Relaxed structures from a DFT study of Ti(CH3CH(CH3)O)(NH3) adsorbed on N/Ti-terminated TiN(100)

They can include metastable forms and reference structures, such as a clean host or a free molecule. Learned potentials proposed many of the starting structures, and made any amorphous part.

A slab (C3H10N49OTi49), relaxed in rev-vdW-DF2 with the first 48 atoms held:
112
Lattice="10.7848 0 0 -4.148 9.9552 0 0 0 25" pbc="T T F"
N 0.01 0 6
Ti 2.084 0.415 6
N 4.158 0.83 6
Ti 6.232 1.244 6
N 8.306 1.659 6
Ti -0.405 2.074 6
N 1.669 2.489 6
Ti 3.743 2.904 6
N 5.817 3.318 6
Ti 7.891 3.733 6
N -0.82 4.148 6
Ti 1.254 4.563 6
N 3.328 4.978 6
Ti 5.402 5.392 6
N 7.476 5.807 6
Ti -1.234 6.222 6
N 0.84 6.637 6
Ti 2.914 7.052 6
N 4.988 7.466 6
Ti 7.062 7.881 6
N -1.649 8.296 6
Ti 0.425 8.711 6
N 2.499 9.126 6
Ti 4.573 9.54 6
Ti 0.01 0 8.115
N 2.084 0.415 8.115
Ti 4.158 0.83 8.115
N 6.232 1.244 8.115
Ti 8.306 1.659 8.115
N -0.405 2.074 8.115
Ti 1.669 2.489 8.115
N 3.743 2.904 8.115
Ti 5.817 3.318 8.115
N 7.891 3.733 8.115
Ti -0.82 4.148 8.115
N 1.254 4.563 8.115
Ti 3.328 4.978 8.115
N 5.402 5.392 8.115
Ti 7.476 5.807 8.115
N -1.234 6.222 8.115
Ti 0.84 6.637 8.115
N 2.914 7.052 8.115
Ti 4.988 7.466 8.115
N 7.062 7.881 8.115
Ti -1.649 8.296 8.115
N 0.425 8.711 8.115
Ti 2.499 9.126 8.115
N 4.573 9.54 8.115
N 0.008 0 10.249
Ti 2.071 0.41 10.235
N 4.158 0.83 10.24
Ti 6.233 1.241 10.209
N 8.306 1.659 10.241
Ti -0.402 2.069 10.219
N 1.67 2.49 10.243
Ti 3.743 2.9 10.21
N 5.818 3.321 10.241
Ti 7.893 3.746 10.217
N -0.819 4.147 10.24
Ti 1.251 4.559 10.211
N 3.331 4.976 10.238
Ti 5.416 5.414 10.224
Ti -1.252 6.22 10.219
N 0.846 6.636 10.237
Ti 2.941 7.06 10.228
N 4.987 7.468 10.246
N -1.653 8.292 10.236
Ti 0.423 8.713 10.213
N 2.503 9.127 10.238
Ti 4.591 9.525 10.226
N 7.477 5.81 10.259
Ti 7.048 7.88 10.333
Ti 4.166 0.844 12.231
Ti 8.286 1.672 12.229
Ti 1.683 2.501 12.238
Ti 5.806 3.312 12.23
Ti -0.804 4.149 12.234
Ti 3.331 4.961 12.224
Ti 0.855 6.623 12.223
Ti -1.563 8.297 12.23
Ti 2.491 9.14 12.224
Ti -0.019 0.089 12.301
Ti 7.5 5.733 12.302
Ti 4.922 7.439 12.34
N 2.101 0.423 12.416
N 6.231 1.247 12.385
N -0.407 2.089 12.396
N 3.746 2.904 12.387
N 7.894 3.728 12.395
N 1.261 4.561 12.387
N 5.397 5.37 12.365
N -1.21 6.215 12.378
N 2.896 7.046 12.378
N 7.073 7.889 12.404
N 0.435 8.71 12.395
N 4.551 9.565 12.354
Ti 6.975 7.997 14.293
O 5.13 7.555 14.493
H -1.888 9.714 14.772
H 3.372 8.529 14.903
H 2.965 6.088 14.986
C 4.103 7.875 15.426
H -1.258 8.3 15.393
N -2.1 8.892 15.368
C 3.401 6.595 15.86
H 5.186 9.567 16.241
H 4.117 5.913 16.343
H -2.279 9.229 16.323
H 2.588 6.818 16.568
C 4.69 8.65 16.601
H 5.424 8.028 17.141
H 3.904 8.942 17.314

A slab (C3H10N49OTi49), relaxed in rev-vdW-DF2 with the first 48 atoms held:
112
Lattice="10.7848 0 0 -4.148 9.9552 0 0 0 25" pbc="T T F"
N 0.01 0 6
Ti 2.084 0.415 6
N 4.158 0.83 6
Ti 6.232 1.244 6
N 8.306 1.659 6
Ti -0.405 2.074 6
N 1.669 2.489 6
Ti 3.743 2.904 6
N 5.817 3.318 6
Ti 7.891 3.733 6
N -0.82 4.148 6
Ti 1.254 4.563 6
N 3.328 4.978 6
Ti 5.402 5.392 6
N 7.476 5.807 6
Ti -1.234 6.222 6
N 0.84 6.637 6
Ti 2.914 7.052 6
N 4.988 7.466 6
Ti 7.062 7.881 6
N -1.649 8.296 6
Ti 0.425 8.711 6
N 2.499 9.126 6
Ti 4.573 9.54 6
Ti 0.01 0 8.115
N 2.084 0.415 8.115
Ti 4.158 0.83 8.115
N 6.232 1.244 8.115
Ti 8.306 1.659 8.115
N -0.405 2.074 8.115
Ti 1.669 2.489 8.115
N 3.743 2.904 8.115
Ti 5.817 3.318 8.115
N 7.891 3.733 8.115
Ti -0.82 4.148 8.115
N 1.254 4.563 8.115
Ti 3.328 4.978 8.115
N 5.402 5.392 8.115
Ti 7.476 5.807 8.115
N -1.234 6.222 8.115
Ti 0.84 6.637 8.115
N 2.914 7.052 8.115
Ti 4.988 7.466 8.115
N 7.062 7.881 8.115
Ti -1.649 8.296 8.115
N 0.425 8.711 8.115
Ti 2.499 9.126 8.115
N 4.573 9.54 8.115
Ti 2.083 0.413 10.214
N 4.16 0.827 10.242
Ti 6.231 1.252 10.211
N 8.303 1.657 10.239
Ti -0.408 2.081 10.22
N 1.668 2.493 10.235
Ti 3.735 2.927 10.235
N 5.817 3.318 10.244
Ti 7.894 3.732 10.22
N 3.327 4.979 10.248
Ti 5.393 5.385 10.217
N 7.479 5.806 10.243
Ti -1.21 6.211 10.229
N 0.839 6.638 10.247
Ti 2.9 7.031 10.223
N 4.988 7.466 10.239
Ti 7.067 7.88 10.209
N -1.648 8.29 10.238
Ti 0.426 8.682 10.228
N 2.5 9.125 10.237
Ti 4.576 9.542 10.209
N -4.138 9.952 10.236
N -0.819 4.148 10.259
Ti 1.256 4.577 10.334
Ti 4.173 0.82 12.226
Ti 8.302 1.641 12.233
Ti 1.67 2.402 12.229
Ti 5.827 3.307 12.239
Ti 7.47 5.817 12.232
Ti 5 7.485 12.227
Ti -1.665 8.296 12.227
Ti 2.515 9.132 12.222
Ti 6.634 9.942 12.227
Ti -0.896 4.118 12.302
Ti 3.413 5.01 12.302
Ti 0.816 6.702 12.341
N 2.082 0.404 12.398
N 6.234 1.24 12.385
N -0.414 2.05 12.379
N 3.75 2.885 12.413
N 7.883 3.726 12.396
N 1.259 4.548 12.403
N 5.415 5.397 12.396
N -1.255 6.225 12.366
N 2.936 7.076 12.355
N 7.062 7.879 12.384
N 0.424 8.731 12.378
N 4.574 9.538 12.387
Ti 1.359 4.645 14.292
O 0.935 6.496 14.495
H 3.088 2.732 14.77
H 2.003 8.206 14.879
H -0.419 8.72 15.003
H 1.672 2.072 15.352
N 2.252 2.923 15.354
C 1.323 7.51 15.417
C 0.088 8.275 15.873
H 2.979 6.353 16.204
H 2.569 3.086 16.319
H -0.614 7.598 16.383
C 2.093 6.891 16.579
H 0.369 9.085 16.564
H 1.447 6.186 17.133
H 2.433 7.664 17.285

A slab (C3H10N49OTi49), relaxed in rev-vdW-DF2 with the first 48 atoms held:
112
Lattice="10.7848 0 0 -4.148 9.9552 0 0 0 25" pbc="T T F"
N 0.01 0 6
Ti 2.084 0.415 6
N 4.158 0.83 6
Ti 6.232 1.244 6
N 8.306 1.659 6
Ti -0.405 2.074 6
N 1.669 2.489 6
Ti 3.743 2.904 6
N 5.817 3.318 6
Ti 7.891 3.733 6
N -0.82 4.148 6
Ti 1.254 4.563 6
N 3.328 4.978 6
Ti 5.402 5.392 6
N 7.476 5.807 6
Ti -1.234 6.222 6
N 0.84 6.637 6
Ti 2.914 7.052 6
N 4.988 7.466 6
Ti 7.062 7.881 6
N -1.649 8.296 6
Ti 0.425 8.711 6
N 2.499 9.126 6
Ti 4.573 9.54 6
Ti 0.01 0 8.115
N 2.084 0.415 8.115
Ti 4.158 0.83 8.115
N 6.232 1.244 8.115
Ti 8.306 1.659 8.115
N -0.405 2.074 8.115
Ti 1.669 2.489 8.115
N 3.743 2.904 8.115
Ti 5.817 3.318 8.115
N 7.891 3.733 8.115
Ti -0.82 4.148 8.115
N 1.254 4.563 8.115
Ti 3.328 4.978 8.115
N 5.402 5.392 8.115
Ti 7.476 5.807 8.115
N -1.234 6.222 8.115
Ti 0.84 6.637 8.115
N 2.914 7.052 8.115
Ti 4.988 7.466 8.115
N 7.062 7.881 8.115
Ti -1.649 8.296 8.115
N 0.425 8.711 8.115
Ti 2.499 9.126 8.115
N 4.573 9.54 8.115
N 0.012 0.001 10.241
Ti 2.098 0.434 10.224
N 4.159 0.829 10.246
Ti 6.21 1.257 10.229
N 8.306 1.659 10.242
Ti -0.393 2.08 10.218
N 5.819 3.318 10.248
Ti 7.885 3.733 10.219
N -0.821 4.148 10.24
Ti 1.261 4.543 10.221
N 3.326 4.973 10.234
Ti 5.404 5.38 10.231
N 7.477 5.808 10.243
Ti -1.237 6.216 10.21
N 0.836 6.641 10.237
Ti 2.915 7.051 10.214
N 4.988 7.468 10.239
Ti 7.058 7.88 10.21
N -1.651 8.297 10.238
Ti 0.422 8.739 10.228
N 2.498 9.13 10.238
Ti 4.569 9.541 10.21
N 1.673 2.49 10.258
Ti 3.749 2.892 10.33
Ti 8.322 1.647 12.231
Ti -0.825 4.162 12.234
Ti 3.299 5.06 12.228
Ti 7.482 5.824 12.237
Ti 0.82 6.645 12.222
Ti 4.998 7.481 12.23
Ti -1.666 8.288 12.223
Ti 2.515 9.126 12.226
Ti -4.143 9.942 12.23
Ti 4.176 0.756 12.336
Ti 1.593 2.481 12.302
Ti 5.908 3.329 12.304
N 2.066 0.398 12.365
N 6.26 1.235 12.356
N -0.409 2.074 12.396
N 3.749 2.918 12.4
N 7.906 3.738 12.395
N 1.241 4.582 12.38
N 5.404 5.412 12.412
N -1.238 6.226 12.385
N 2.91 7.062 12.398
N 7.061 7.884 12.388
N 0.425 8.691 12.378
N 4.576 9.541 12.385
Ti 3.877 2.85 14.286
O 4.108 0.976 14.509
H 4.645 5.298 14.866
H 1.346 8.702 14.947
H -1.078 9.207 14.903
H 3.048 5.299 15.34
N 3.928 4.767 15.393
C -0.389 9.901 15.43
C 0.866 9.14 15.836
H 2.132 1.092 16.288
H 1.581 9.818 16.326
H 4.219 4.736 16.378
H 0.615 8.323 16.53
C 3.023 0.54 16.625
H 3.684 1.23 17.177
H -1.446 9.705 17.32

A slab (C3H10N49OTi49), relaxed in rev-vdW-DF2 with the first 48 atoms held:
112
Lattice="10.7848 0 0 -4.148 9.9552 0 0 0 25" pbc="T T F"
N 0.01 0 6
Ti 2.084 0.415 6
N 4.158 0.83 6
Ti 6.232 1.244 6
N 8.306 1.659 6
Ti -0.405 2.074 6
N 1.669 2.489 6
Ti 3.743 2.904 6
N 5.817 3.318 6
Ti 7.891 3.733 6
N -0.82 4.148 6
Ti 1.254 4.563 6
N 3.328 4.978 6
Ti 5.402 5.392 6
N 7.476 5.807 6
Ti -1.234 6.222 6
N 0.84 6.637 6
Ti 2.914 7.052 6
N 4.988 7.466 6
Ti 7.062 7.881 6
N -1.649 8.296 6
Ti 0.425 8.711 6
N 2.499 9.126 6
Ti 4.573 9.54 6
Ti 0.01 0 8.115
N 2.084 0.415 8.115
Ti 4.158 0.83 8.115
N 6.232 1.244 8.115
Ti 8.306 1.659 8.115
N -0.405 2.074 8.115
Ti 1.669 2.489 8.115
N 3.743 2.904 8.115
Ti 5.817 3.318 8.115
N 7.891 3.733 8.115
Ti -0.82 4.148 8.115
N 1.254 4.563 8.115
Ti 3.328 4.978 8.115
N 5.402 5.392 8.115
Ti 7.476 5.807 8.115
N -1.234 6.222 8.115
Ti 0.84 6.637 8.115
N 2.914 7.052 8.115
Ti 4.988 7.466 8.115
N 7.062 7.881 8.115
Ti -1.649 8.296 8.115
N 0.425 8.711 8.115
Ti 2.499 9.126 8.115
N 4.573 9.54 8.115
N 0.009 0.001 10.249
Ti 6.221 1.238 10.217
N 8.306 1.659 10.241
Ti -0.383 2.063 10.227
N 1.668 2.489 10.246
Ti 3.728 2.882 10.224
N 5.815 3.317 10.241
Ti 7.894 3.733 10.209
N -0.819 4.143 10.238
Ti 1.258 4.534 10.228
N 3.33 4.976 10.238
Ti 5.406 5.394 10.211
N 7.476 5.806 10.24
Ti -1.237 6.223 10.213
N 0.842 6.632 10.237
Ti 2.916 7.057 10.211
N 4.987 7.465 10.243
Ti 7.061 7.895 10.235
N -1.647 8.301 10.236
Ti 0.42 8.728 10.219
N 2.5 9.125 10.24
Ti 4.578 9.539 10.219
Ti 2.08 0.428 10.333
N 4.155 0.828 10.258
Ti 8.286 1.672 12.229
Ti 5.819 3.331 12.23
Ti -0.836 4.15 12.224
Ti 3.345 4.981 12.224
Ti 7.467 5.794 12.23
Ti 0.859 6.628 12.223
Ti 4.982 7.449 12.238
Ti -1.617 8.216 12.229
Ti 2.504 9.111 12.234
Ti 4.236 0.836 12.302
Ti 1.669 2.56 12.34
Ti 6.554 9.948 12.302
N 2.081 0.401 12.403
N 6.238 1.243 12.395
N -0.435 2.085 12.355
N 3.762 2.917 12.364
N 7.888 3.733 12.385
N 1.252 4.581 12.378
N 5.404 5.389 12.387
N -1.23 6.213 12.395
N 2.918 7.046 12.387
N 7.061 7.862 12.416
N 0.441 8.691 12.378
N 4.559 9.536 12.396
Ti 1.948 0.45 14.293
O 1.648 2.323 14.492
H -3.044 7.968 14.772
H 0.066 3.554 14.927
H 2.147 4.896 14.966
C 0.966 3.145 15.435
H -1.494 7.93 15.387
N -2.364 8.48 15.365
C 1.872 4.298 15.847
H -0.143 1.484 16.28
H 2.791 3.911 16.313
H -2.741 8.514 16.321
C 0.511 2.304 16.622
H 1.359 4.958 16.564
H 1.384 1.877 17.145
H -0.053 2.913 17.346

A slab (C3H10N49OTi49), relaxed in rev-vdW-DF2 with the first 48 atoms held:
112
Lattice="10.7848 0 0 -4.148 9.9552 0 0 0 25" pbc="T T F"
N 0.01 0 6
Ti 2.084 0.415 6
N 4.158 0.83 6
Ti 6.232 1.244 6
N 8.306 1.659 6
Ti -0.405 2.074 6
N 1.669 2.489 6
Ti 3.743 2.904 6
N 5.817 3.318 6
Ti 7.891 3.733 6
N -0.82 4.148 6
Ti 1.254 4.563 6
N 3.328 4.978 6
Ti 5.402 5.392 6
N 7.476 5.807 6
Ti -1.234 6.222 6
N 0.84 6.637 6
Ti 2.914 7.052 6
N 4.988 7.466 6
Ti 7.062 7.881 6
N -1.649 8.296 6
Ti 0.425 8.711 6
N 2.499 9.126 6
Ti 4.573 9.54 6
Ti 0.01 0 8.115
N 2.084 0.415 8.115
Ti 4.158 0.83 8.115
N 6.232 1.244 8.115
Ti 8.306 1.659 8.115
N -0.405 2.074 8.115
Ti 1.669 2.489 8.115
N 3.743 2.904 8.115
Ti 5.817 3.318 8.115
N 7.891 3.733 8.115
Ti -0.82 4.148 8.115
N 1.254 4.563 8.115
Ti 3.328 4.978 8.115
N 5.402 5.392 8.115
Ti 7.476 5.807 8.115
N -1.234 6.222 8.115
Ti 0.84 6.637 8.115
N 2.914 7.052 8.115
Ti 4.988 7.466 8.115
N 7.062 7.881 8.115
Ti -1.649 8.296 8.115
N 0.425 8.711 8.115
Ti 2.499 9.126 8.115
N 4.573 9.54 8.115
N 0.011 -0.001 10.24
Ti 2.089 0.414 10.219
N 4.157 0.831 10.249
Ti -0.416 2.067 10.217
N 1.669 2.489 10.241
Ti 3.764 2.892 10.226
N 5.816 3.319 10.246
Ti 7.876 3.712 10.224
N -0.821 4.147 10.241
Ti 1.258 4.563 10.209
N 3.329 4.973 10.237
Ti 5.405 5.364 10.228
N 7.478 5.806 10.238
Ti -1.231 6.224 10.21
N 0.839 6.636 10.24
Ti 2.911 7.052 10.213
N 4.99 7.462 10.237
Ti 7.064 7.887 10.211
N -1.65 8.295 10.243
Ti 0.424 8.725 10.234
N 2.501 9.131 10.236
Ti 4.568 9.558 10.219
Ti 6.228 1.258 10.333
N 8.303 1.657 10.258
Ti 1.65 2.502 12.229
Ti -0.817 4.161 12.23
Ti 3.312 4.979 12.224
Ti 7.493 5.811 12.224
Ti 0.83 6.624 12.23
Ti 5.006 7.457 12.223
Ti -1.655 8.278 12.238
Ti 2.531 9.046 12.229
Ti -4.133 9.941 12.234
Ti 4.065 0.822 12.301
Ti 8.384 1.666 12.303
Ti 5.817 3.39 12.339
N 2.07 0.411 12.396
N 6.229 1.231 12.404
N -0.399 2.073 12.395
N 3.712 2.915 12.354
N 7.909 3.747 12.365
N 1.251 4.563 12.385
N 5.4 5.411 12.378
N -1.233 6.219 12.387
N 2.918 7.043 12.395
N 7.066 7.876 12.387
N 0.424 8.692 12.416
N 4.588 9.521 12.379
Ti 6.095 1.286 14.293
O 5.788 3.156 14.495
H 1.107 8.803 14.775
H 4.226 4.426 14.888
H 6.337 5.715 14.978
C 5.101 3.995 15.419
H 2.662 8.766 15.378
N 1.79 9.314 15.364
C 6.023 5.127 15.852
H 3.931 2.363 16.236
H 6.92 4.72 16.345
H 1.421 9.347 16.323
C 4.592 3.169 16.595
H 5.508 5.802 16.553
H 5.439 2.724 17.145
H 4.021 3.794 17.299
